Relaxed structures from a DFT study of an O vacancy holding one H in amorphous InGaZnO4 of low density (5.24 g/cm³)

They can include metastable forms and reference structures, such as a clean host or a free molecule. Learned potentials proposed many of the starting structures, and made any amorphous part.

A periodic cell (Ga24HIn24O95Zn24, charge +1), relaxed in r2SCAN:
168
Lattice="13.4749 0 0 0 13.4749 0 0 0 13.4749" pbc="T T T"
O 8.279 3.55 0.098
In 7.081 5.42 0.162
O 8.878 12.427 0.153
O 2.837 5.471 0.28
O 5.534 7.199 0.398
O 10.851 1.313 0.465
Zn 12.094 5.828 0.49
O 1.356 8.819 0.502
O 13.33 0.111 0.793
Zn 10.577 8.782 0.82
O 11.645 3.982 0.976
O 2.863 0.436 1.092
In 1.438 6.858 1.103
O 10.76 6.952 1.263
O 8.873 9.562 1.41
Zn 0.323 10.15 1.363
In 9.604 2.714 1.517
O 1.474 3.701 1.749
Zn 7.89 13.01 1.694
Ga 1.277 13.123 1.808
Zn 11.784 0.621 2.011
O 7.728 5.935 2.01
O 12.104 9.449 2.013
O 13.245 6.209 2.225
Zn 5.085 6.89 2.213
O 1.396 11.369 2.323
O 5.244 4.943 2.417
Zn 9.577 5.851 2.398
O 9.071 0.867 2.495
O 2.944 6.785 2.534
In 13.086 3.879 2.584
In 3.249 4.45 2.698
Ga 3.393 0.908 2.91
O 9.539 3.974 3.138
Ga 8.962 9.947 3.126
H 9.553 12.553 3.136
In 11.871 7.548 3.215
O 12.056 2.061 3.321
O 12.449 12.758 3.317
Ga 6.289 12.447 3.441
O 1.729 0.305 3.478
O 3.68 2.582 3.519
In 7.069 4.591 3.488
In 11.835 10.867 3.636
O 9.668 11.68 3.575
O 4.818 0.094 3.758
O 6.808 2.623 3.813
O 10.208 6.644 4.02
O 4.996 7.485 4.086
O 10.54 9.345 4.138
Zn 8.279 1.466 4.171
Ga 3.187 7.081 4.325
O 5.607 10.88 4.259
In 1.376 11.851 4.409
O 8.02 9.326 4.546
Zn 5.21 2.009 4.588
O 12.961 4.298 4.597
O 2.849 5.297 4.726
O 0.049 10.183 4.663
In 10.886 3.324 4.763
In 12.438 0.503 5.041
O 7.504 13.142 4.962
In 6.12 8.817 5.12
O 7.735 5.631 5.194
O 12.826 7.367 5.178
O 2.274 8.261 5.339
O 9.342 2.225 5.544
Ga 0.508 8.707 5.637
Zn 9.154 12.215 5.641
Ga 9.476 6.129 5.689
Ga 9.51 9.18 5.704
Ga 4.607 11.273 5.737
Ga 12.544 5.656 5.829
O 2.848 11.655 5.855
O 0.479 12.92 6.001
O 10.797 13.093 5.982
O 10.845 4.983 6.1
O 12.154 2.133 6.274
Zn 0.291 3.145 6.326
Ga 3.143 4.546 6.348
O 5.462 1.476 6.478
O 4.973 4.337 6.53
O 4.684 9.564 6.502
Ga 6.716 0.152 6.591
O 9.821 7.718 6.646
O 2.241 2.932 6.674
O 9.402 10.633 6.785
In 6.694 5.567 7.025
O 6.824 7.815 6.952
O 5.704 12.126 6.964
O 0.069 4.913 7.146
Zn 2.902 8.923 7.094
In 10.126 1.22 7.153
O 0.935 9.216 7.38
In 1.856 12.613 7.499
Ga 5.541 2.902 7.629
O 8.186 0.273 7.667
O 7.216 3.504 7.821
O 2.68 5.578 7.836
O 8.72 5.706 7.82
Zn 5.579 8.665 8.13
Zn 8.569 7.599 8.156
Ga 2.591 2.391 8.438
O 10.143 2.856 8.561
Zn 9.954 10.571 8.6
Ga 8.766 4.066 8.654
Ga 1.046 5.094 8.671
O 3.7 8.31 8.742
O 3.477 11.662 8.743
Ga 5.294 11.777 8.729
O 2.225 0.665 8.866
O 4.321 2.814 9.022
O 5.978 6.047 8.989
In 0.143 9.834 9.106
O 10.352 0.161 9.151
O 0.643 11.872 9.21
In 3.973 6.321 9.289
O 1.376 3.406 9.39
O 5.952 10.136 9.351
O 11.684 10.63 9.491
Zn 12.232 12.77 9.52
Ga 8.346 13.233 9.463
O 0.325 6.403 9.649
O 8.77 8.782 9.631
O 6.373 12.947 9.619
O 12.663 1.194 9.735
Ga 10.965 1.84 9.856
O 8.775 11.472 9.863
Ga 7.564 10.154 10.2
O 8.336 4.355 10.411
In 2.494 12.459 10.423
Zn 3.753 9.153 10.539
Zn 0.58 2.103 10.598
Zn 6.982 5.761 10.613
O 3.3 5.178 10.859
O 13.447 8.911 11.038
Zn 5.72 0.48 11.051
O 8.345 0.651 11.122
In 4.536 3.486 11.13
O 5.022 7.854 11.143
Ga 0.682 6.974 11.272
O 2.591 10.492 11.254
O 6.102 2.232 11.516
Zn 9.06 8.168 11.516
O 10.435 2.278 11.552
In 11.855 10.362 11.607
In 8.139 2.737 11.65
O 2.303 7.776 11.677
O 11.733 12.562 11.73
O 4.012 13.336 11.653
O 1.338 0.153 11.835
O 7.462 9.753 12.001
O 5.753 5.007 12.077
O 7.866 6.823 12.08
O 0.086 2.95 12.227
Ga 1.461 9.47 12.261
In 9.979 0.18 12.379
O 3.044 2.611 12.366
In 4.066 6.473 12.429
O 10.307 9.352 12.445
Zn 6.391 8.233 12.485
Ga 13.365 12.802 12.634
Ga 2.929 0.835 12.761
O 0.186 6.087 12.826
O 0.087 10.928 12.844
Zn 11.827 2.754 12.914
In 1.584 3.978 13.096
Zn 8.565 10.628 13.281

A periodic cell (Ga24HIn24O95Zn24, charge +1), relaxed in HSE06:
168
Lattice="13.4749 0 0 0 13.4749 0 0 0 13.4749" pbc="T T T"
O 8.313 3.542 0.075
In 7.115 5.411 0.14
O 8.84 12.444 0.113
O 2.752 5.498 0.211
O 5.507 7.175 0.38
O 10.879 1.305 0.481
Zn 12.03 5.846 0.479
O 1.427 8.819 0.489
O 13.369 0.054 0.812
Zn 10.571 8.79 0.829
O 11.676 3.983 0.943
O 2.886 0.398 1.115
In 1.375 6.851 1.068
O 10.708 6.959 1.292
O 8.875 9.593 1.409
Zn 0.353 10.104 1.361
In 9.614 2.712 1.505
Zn 7.854 13.034 1.658
O 1.475 3.699 1.799
Ga 1.313 13.065 1.825
Zn 11.862 0.634 2.017
O 7.699 5.835 2.012
O 12.125 9.423 2.033
O 13.207 6.204 2.22
Zn 4.977 6.9 2.171
Zn 9.544 5.828 2.443
O 1.385 11.326 2.372
O 8.999 0.91 2.456
O 5.14 4.974 2.496
O 2.858 6.751 2.532
In 13.056 3.9 2.572
In 3.186 4.438 2.816
Ga 3.393 0.893 2.928
O 9.688 3.956 3.115
Ga 8.943 9.979 3.122
H 9.536 12.568 3.096
In 11.836 7.529 3.206
O 12.115 2.053 3.33
Ga 6.285 12.438 3.448
O 12.442 12.745 3.352
O 1.745 0.264 3.485
In 6.933 4.642 3.529
O 9.665 11.708 3.542
O 3.66 2.561 3.552
In 11.849 10.852 3.623
O 4.834 0.105 3.752
O 6.79 2.677 3.845
O 10.155 6.696 4.03
O 4.939 7.552 4.034
O 10.515 9.38 4.12
Zn 8.264 1.512 4.153
Ga 3.15 7.111 4.302
O 5.593 10.887 4.275
In 1.368 11.844 4.447
O 7.996 9.337 4.529
Zn 5.211 1.984 4.598
O 12.982 4.31 4.582
O 0.02 10.213 4.725
In 10.924 3.305 4.764
O 2.846 5.335 4.776
O 7.503 13.163 4.961
In 12.447 0.49 5.065
In 6.098 8.817 5.1
O 7.718 5.623 5.198
O 12.807 7.375 5.156
O 2.24 8.273 5.33
O 9.377 2.206 5.52
Ga 0.478 8.71 5.646
Zn 9.177 12.238 5.576
Ga 9.466 6.125 5.692
Ga 9.49 9.179 5.678
Ga 12.546 5.663 5.808
Ga 4.606 11.271 5.76
O 2.858 11.688 5.869
O 0.502 12.942 6.022
O 10.809 13.101 6.011
O 10.852 4.99 6.061
O 12.178 2.137 6.261
Zn 0.309 3.168 6.304
Ga 3.15 4.578 6.389
O 5.483 1.481 6.494
O 4.667 9.554 6.488
Ga 6.728 0.148 6.597
O 4.975 4.363 6.565
O 9.801 7.729 6.631
O 2.262 2.959 6.687
O 9.419 10.655 6.726
O 6.806 7.806 6.92
In 6.707 5.574 7.038
O 5.71 12.13 6.973
In 10.111 1.222 7.147
O 0.09 4.942 7.116
Zn 2.89 8.872 7.094
O 0.914 9.16 7.4
In 1.892 12.654 7.506
Ga 5.55 2.91 7.633
O 8.183 0.294 7.686
O 7.217 3.52 7.827
O 8.742 5.696 7.798
O 2.682 5.616 7.863
Zn 8.583 7.594 8.149
Zn 5.583 8.681 8.11
Ga 2.609 2.407 8.444
Zn 10.025 10.758 8.504
O 10.133 2.838 8.56
Ga 8.774 4.066 8.646
Ga 1.035 5.132 8.656
O 3.72 8.283 8.73
Ga 5.322 11.777 8.742
O 3.506 11.699 8.753
O 2.244 0.686 8.872
O 4.338 2.815 9.03
O 6.012 6.056 8.995
O 10.376 0.143 9.128
In 0.141 9.875 9.081
O 0.673 11.888 9.189
In 4.016 6.307 9.296
O 5.991 10.138 9.323
O 1.389 3.444 9.36
O 11.702 10.677 9.473
Zn 12.283 12.799 9.524
Ga 8.345 13.225 9.47
O 6.395 12.942 9.639
O 0.233 6.351 9.671
O 8.72 8.694 9.675
O 12.658 1.222 9.757
O 8.781 11.451 9.81
Ga 10.944 1.819 9.853
Ga 7.598 10.115 10.178
O 8.354 4.338 10.406
In 2.516 12.444 10.43
Zn 3.701 9.1 10.534
Zn 0.524 2.232 10.557
Zn 6.998 5.742 10.627
O 3.368 5.142 10.841
O 13.433 8.946 10.988
Zn 5.738 0.451 11.086
O 8.409 0.657 11.112
In 4.572 3.457 11.145
O 4.995 7.824 11.146
O 2.581 10.48 11.243
Ga 0.615 7 11.253
O 6.138 2.211 11.509
Zn 9.071 8.147 11.535
O 10.462 2.268 11.557
In 8.164 2.727 11.644
O 2.264 7.765 11.614
In 11.846 10.357 11.583
O 11.75 12.552 11.748
O 4.041 13.288 11.673
O 1.384 0.063 11.886
O 7.457 9.746 11.989
O 5.77 4.979 12.095
O 7.865 6.809 12.109
Ga 1.451 9.457 12.242
O 0.136 2.952 12.26
In 10.009 0.179 12.403
O 3.114 2.555 12.413
In 4.056 6.442 12.414
O 10.33 9.339 12.442
Zn 6.374 8.222 12.468
Ga 13.386 12.752 12.653
Ga 2.957 0.77 12.781
O 0.07 6.247 12.83
Zn 11.847 2.756 12.904
O 0.064 10.881 12.85
In 1.663 3.865 13.174
Zn 8.526 10.635 13.282
